Relaxed structures: P-3m1 ZrTe2(0001) on P63/mmc Ti2AlC(0001)

4 cells of ZrTe2(0001) on 7 of Ti2AlC(0001), with [1-210] along [5-4-10]; the film is strained by +1.2% and +1.2% in the plane and −1.5% along its normal. The learned potential PET-MAD placed the film on the substrate, for up to three pairs of terminations. DFT then relaxed up to 6 Å on each side of the interface, with the rest of the substrate held and the rest of the film rigid, and the same atoms of each slab alone.

The interface (14 Al, 14 C, 16 Te, 28 Ti and 8 Zr atoms), relaxed in r2SCAN+rVV10:
80
Lattice="-1.526 7.9293 0 -6.104 -5.2862 0 0 0 38.4" pbc="T T F"
Al -6.098 -3.526 7.285
Al -4.572 -0.883 7.285
Al -1.52 -0.883 7.285
Al -6.098 1.76 7.285
Al -3.046 1.76 7.285
Al -4.572 4.403 7.285
Al -1.52 4.403 7.285
Ti -6.103 -1.762 9.518
Ti -3.051 -1.763 9.518
Ti -4.577 0.881 9.518
Ti -1.525 0.881 9.518
Ti -6.103 3.524 9.518
Ti -3.051 3.524 9.518
Ti -1.525 6.167 9.518
C -4.577 -2.644 10.681
C -6.103 -0.001 10.681
C -3.051 -0.001 10.681
C -7.629 2.642 10.681
C -4.577 2.642 10.681
C -1.525 2.642 10.681
C -3.051 5.285 10.681
Ti -6.103 -3.525 11.827
Ti -4.577 -0.882 11.827
Ti -1.525 -0.882 11.827
Ti -6.103 1.762 11.827
Ti -3.051 1.762 11.827
Ti -4.577 4.405 11.827
Ti -1.525 4.405 11.827
Al -6.104 -1.762 14.076
Al -3.052 -1.762 14.076
Al -4.578 0.881 14.076
Al -1.526 0.881 14.076
Al -6.104 3.524 14.076
Al -3.052 3.524 14.076
Al -1.526 6.167 14.076
Ti -6.089 -3.507 16.346
Ti -6.087 1.766 16.311
Ti -3.029 1.759 16.345
Ti -1.522 4.403 16.343
Ti -4.54 -0.893 16.362
Ti -1.539 -0.889 16.355
Ti -4.564 4.439 16.36
C -6.069 -0.008 17.48
C -3.029 -0.002 17.55
C -1.512 2.647 17.488
C -4.565 2.67 17.479
C -3.042 5.279 17.548
C -1.528 7.916 17.47
C -4.569 -2.632 17.556
Ti -6.11 -1.736 18.637
Ti -4.569 0.919 18.566
Ti -1.484 0.882 18.623
Ti -6.117 3.496 18.561
Ti -3.052 3.505 18.63
Ti -1.483 6.16 18.558
Ti -3.036 -1.759 18.741
Te -1.546 2.61 20.914
Te -4.615 -0.207 20.981
Te -5.149 4.047 20.979
Te -2.485 6.757 20.961
Zr -6.963 -0.42 22.728
Zr -6.068 -4.368 22.766
Zr -3.815 2.163 22.777
Zr -3.047 -1.765 22.929
Te -6.125 1.75 24.449
Te -5.42 -2.168 24.496
Te -2.256 0.477 24.515
Te -3.05 4.35 24.52
Te -4.604 -0.01 27.696
Te -1.552 2.633 27.696
Te -5.367 3.955 27.696
Te -2.314 6.598 27.696
Zr -6.12 -4.425 29.435
Zr -3.068 -1.782 29.435
Zr -6.883 -0.461 29.435
Zr -3.831 2.182 29.435
Te -5.362 -2.214 31.18
Te -2.31 0.429 31.18
Te -6.125 1.75 31.18
Te -3.073 4.394 31.18

The strained slab of P-3m1 ZrTe2(0001) alone (16 Te and 8 Zr atoms), relaxed in r2SCAN+rVV10:
24
Lattice="-1.526 7.9293 0 -6.104 -5.2862 0 0 0 24" pbc="T T F"
Te -4.562 -0.007 6.893
Te -1.51 2.636 6.893
Te -5.325 3.958 6.893
Te -2.273 6.6 6.893
Zr -6.09 -4.419 8.642
Zr -3.039 -1.775 8.641
Zr -6.854 -0.454 8.642
Zr -3.801 2.189 8.642
Te -5.328 -2.221 10.388
Te -2.277 0.422 10.388
Te -6.092 1.744 10.389
Te -3.04 4.388 10.388
Te -4.561 -0.012 13.625
Te -1.509 2.631 13.625
Te -5.324 3.952 13.625
Te -2.272 6.595 13.625
Zr -6.078 -4.428 15.364
Zr -3.026 -1.785 15.364
Zr -6.841 -0.463 15.364
Zr -3.789 2.18 15.364
Te -5.319 -2.217 17.109
Te -2.268 0.426 17.109
Te -6.082 1.748 17.109
Te -3.03 4.391 17.109
